Relaxed structures: Pnma PbCl2(100) on F-43m BeTe(100)

4 cells of PbCl2(100) on 10 of BeTe(100), with [02-1] along [02-1]; the film is strained by −1.4% and −1.4% in the plane and +1.7% along its normal. The learned potential PET-MAD placed the film on the substrate, for up to three pairs of terminations. DFT then relaxed up to 6 Å on each side of the interface, with the rest of the substrate held and the rest of the film rigid, and the same atoms of each slab alone.

The interface (Be70Cl80Pb40Te70), relaxed in r2SCAN+rVV10:
260
Lattice="-3.9915 11.9745 0 -11.9745 -3.9915 0 0 0 53.76" pbc="T T F"
Te -5.982 -0.202 6.556
Te -9.977 0.2 6.558
Te -1.994 0.2 6.558
Te -9.974 3.789 6.556
Te -1.991 3.789 6.556
Te -13.968 4.192 6.558
Te -5.985 4.192 6.558
Te -13.965 7.781 6.556
Te -5.982 7.781 6.556
Te -9.977 8.183 6.558
Be -9.898 -1.996 6.801
Be -13.89 1.995 6.801
Be -5.907 1.995 6.801
Be -9.898 5.987 6.801
Be -5.907 9.978 6.801
Be -11.971 -3.981 8.02
Be -11.971 -0.008 8.023
Be -7.98 0.01 8.02
Be -3.988 -0.008 8.023
Be -11.971 4.002 8.02
Be -7.979 3.984 8.023
Be -3.988 4.002 8.02
Be -11.971 7.975 8.023
Be -7.98 7.993 8.02
Be -3.988 7.975 8.023
Te -11.96 -1.996 9.479
Te -7.998 -1.993 9.47
Te -11.989 1.998 9.47
Te -7.968 1.995 9.479
Te -4.006 1.998 9.47
Te -11.96 5.987 9.479
Te -7.998 5.99 9.47
Te -3.977 5.987 9.479
Te -7.968 9.978 9.479
Te -4.006 9.981 9.47
Be -9.979 -1.996 10.876
Be -5.987 -1.996 10.876
Be -9.979 1.996 10.876
Be -5.987 1.996 10.876
Be -1.996 1.996 10.876
Be -13.97 5.987 10.876
Be -9.979 5.987 10.876
Be -5.987 5.987 10.876
Be -1.996 5.987 10.876
Be -5.987 9.979 10.876
Te -9.979 0 12.287
Te -5.987 0 12.287
Te -1.996 0 12.287
Te -13.97 3.991 12.287
Te -9.979 3.991 12.287
Te -5.987 3.991 12.287
Te -1.996 3.991 12.287
Te -13.97 7.983 12.287
Te -9.979 7.983 12.287
Te -5.987 7.983 12.287
Be -11.975 0 13.698
Be -7.983 0 13.698
Be -3.991 0 13.698
Be 0 0 13.698
Be -11.975 3.991 13.698
Be -7.983 3.991 13.698
Be -3.991 3.991 13.698
Be -11.975 7.983 13.698
Be -7.983 7.983 13.698
Be -3.991 7.983 13.698
Te -11.975 -1.996 15.11
Te -7.983 -1.996 15.11
Te -11.975 1.996 15.11
Te -7.983 1.996 15.11
Te -3.991 1.996 15.11
Te -11.975 5.987 15.11
Te -7.983 5.987 15.11
Te -3.991 5.987 15.11
Te -7.983 9.979 15.11
Te -3.991 9.979 15.11
Be -9.979 -1.996 16.521
Be -5.987 -1.996 16.521
Be -9.979 1.996 16.521
Be -5.987 1.996 16.521
Be -1.996 1.996 16.521
Be -13.97 5.987 16.521
Be -9.979 5.987 16.521
Be -5.987 5.987 16.521
Be -1.996 5.987 16.521
Be -5.987 9.979 16.521
Te -9.979 0 17.932
Te -5.987 0 17.932
Te -1.996 0 17.932
Te -13.97 3.991 17.932
Te -9.979 3.991 17.932
Te -5.987 3.991 17.932
Te -1.996 3.991 17.932
Te -13.97 7.983 17.932
Te -9.979 7.983 17.932
Te -5.987 7.983 17.932
Be -11.98 -0.028 19.323
Be -7.971 0.015 19.331
Be -11.974 3.969 19.334
Be -4.001 3.986 19.349
Be -11.975 8.028 19.32
Be -4.006 7.988 19.339
Be -4.001 11.965 19.344
Be -3.987 -0.007 19.358
Be -7.966 4.007 19.356
Be -7.976 8.004 19.36
Te -11.988 -1.986 20.75
Te -7.963 -1.981 20.748
Te -7.955 1.998 20.73
Te -3.985 1.992 20.746
Te -4.021 5.998 20.722
Te -4.045 9.973 20.737
Te -11.988 1.943 20.796
Te -11.96 6.028 20.761
Te -7.938 6.009 20.751
Te -7.97 9.985 20.785
Be -9.972 -1.899 22.145
Be -5.954 -1.978 22.206
Be -5.97 1.925 22.174
Be -9.872 1.956 22.204
Be -2.022 2.031 22.203
Be -14.077 5.913 22.157
Be -9.84 5.969 22.221
Be -2.151 6.031 22.218
Be -5.954 6.102 22.217
Be -6.005 9.964 22.265
Be -11.965 7.431 22.917
Be -11.994 0.495 23.027
Te -5.867 4.024 23.533
Te -14.111 8.001 23.513
Te -6.159 -0.034 23.629
Te -1.893 0.06 23.647
Te -13.895 3.985 23.585
Te -10.078 3.97 23.561
Te -9.882 0 23.706
Te -2.149 4.026 23.703
Te -9.883 7.951 23.7
Te -6.078 8.009 23.743
Be -4.048 0.414 24.432
Be -7.967 3.608 24.425
Be -3.951 8.629 24.545
Cl -3.865 9.885 26.034
Cl -4.059 1.45 26.109
Cl -12.013 5.407 26.177
Cl -7.897 2.981 26.258
Pb -1.258 1.938 26.668
Pb -13.454 7.576 26.663
Pb -5.298 4.016 26.795
Pb -9.478 6.02 26.76
Cl -2.623 3.64 28.426
Cl -10.902 -2.284 28.492
Cl -2.019 0.077 28.455
Cl -10.736 7.718 28.537
Cl -10.043 4.14 28.649
Cl -6.814 5.744 28.576
Cl -5.996 2.147 28.719
Cl -14.102 6.033 28.845
Cl -5.126 -1.033 29.479
Cl -9.125 0.958 29.477
Cl -13.123 2.915 29.489
Cl -5.197 8.936 29.518
Pb -3.779 1.594 30.415
Pb -7.781 3.675 30.42
Pb -15.802 7.675 30.419
Pb -11.793 5.6 30.467
Pb -7.731 -1.217 30.631
Pb -11.719 0.753 30.616
Pb -7.76 8.73 30.63
Pb -3.751 6.779 30.651
Cl -1.076 2.158 31.34
Cl -4.997 4.117 31.303
Cl -13.039 8.143 31.318
Cl -9.045 6.129 31.362
Cl -6.682 0.838 32.226
Cl -10.697 2.835 32.226
Cl -6.716 10.824 32.219
Cl -14.676 4.83 32.253
Cl -9.976 -0.732 32.63
Cl -1.993 5.256 32.63
Cl -5.984 7.251 32.63
Cl -9.976 9.247 32.63
Cl -3.642 1.977 33.541
Cl -7.634 3.973 33.541
Cl -11.625 5.969 33.541
Cl -15.617 7.965 33.541
Pb -4.944 -0.634 34.281
Pb -8.936 1.362 34.281
Pb -12.927 3.357 34.281
Pb -4.944 9.345 34.281
Pb -0.961 2.36 34.474
Pb -4.952 4.356 34.474
Pb -8.944 6.352 34.474
Pb -12.935 8.348 34.474
Cl -7.632 -1.017 35.214
Cl -11.623 0.979 35.214
Cl -3.64 6.966 35.214
Cl -7.632 8.962 35.214
Cl -1.994 0.267 36.127
Cl -5.986 2.262 36.127
Cl -9.977 4.258 36.127
Cl -13.969 6.254 36.127
Cl -10.683 -2.126 36.477
Cl -2.7 3.862 36.477
Cl -6.691 5.857 36.477
Cl -10.683 7.853 36.477
Cl -5.045 -0.835 37.38
Cl -9.037 1.161 37.38
Cl -13.028 3.157 37.38
Cl -5.045 9.144 37.38
Pb -3.737 1.773 38.127
Pb -7.729 3.769 38.127
Pb -11.72 5.765 38.127
Pb -15.712 7.76 38.127
Pb -7.73 -1.217 38.315
Pb -11.721 0.779 38.315
Pb -3.738 6.766 38.315
Pb -7.73 8.762 38.315
Cl -1.052 2.159 39.063
Cl -5.044 4.155 39.063
Cl -9.035 6.151 39.063
Cl -13.027 8.146 39.063
Cl -6.694 0.868 39.973
Cl -10.685 2.864 39.973
Cl -14.677 4.86 39.973
Cl -6.694 10.847 39.973
Cl -9.976 -0.732 40.323
Cl -1.993 5.256 40.323
Cl -5.984 7.251 40.323
Cl -9.976 9.247 40.323
Cl -3.634 1.981 41.216
Cl -7.625 3.976 41.216
Cl -11.617 5.972 41.216
Cl -15.608 7.968 41.216
Pb -4.979 -0.68 41.957
Pb -8.97 1.316 41.957
Pb -12.962 3.312 41.957
Pb -4.979 9.299 41.957
Pb -0.958 2.352 42.23
Pb -4.949 4.348 42.23
Pb -8.941 6.344 42.23
Pb -12.932 8.339 42.23
Cl -7.615 -0.97 43.073
Cl -11.607 1.026 43.073
Cl -3.624 7.013 43.073
Cl -7.615 9.009 43.073
Cl -2.077 0.122 43.727
Cl -6.068 2.118 43.727
Cl -10.06 4.114 43.727
Cl -14.051 6.109 43.727
Cl -10.745 -2.263 44.224
Cl -2.762 3.724 44.224
Cl -6.754 5.72 44.224
Cl -10.745 7.715 44.224
Pb -3.756 1.777 45.728
Pb -7.748 3.773 45.728
Pb -11.739 5.768 45.728
Pb -15.731 7.764 45.728
Cl -1.342 1.605 47.1
Cl -5.334 3.601 47.1
Cl -9.325 5.597 47.1
Cl -13.317 7.592 47.1
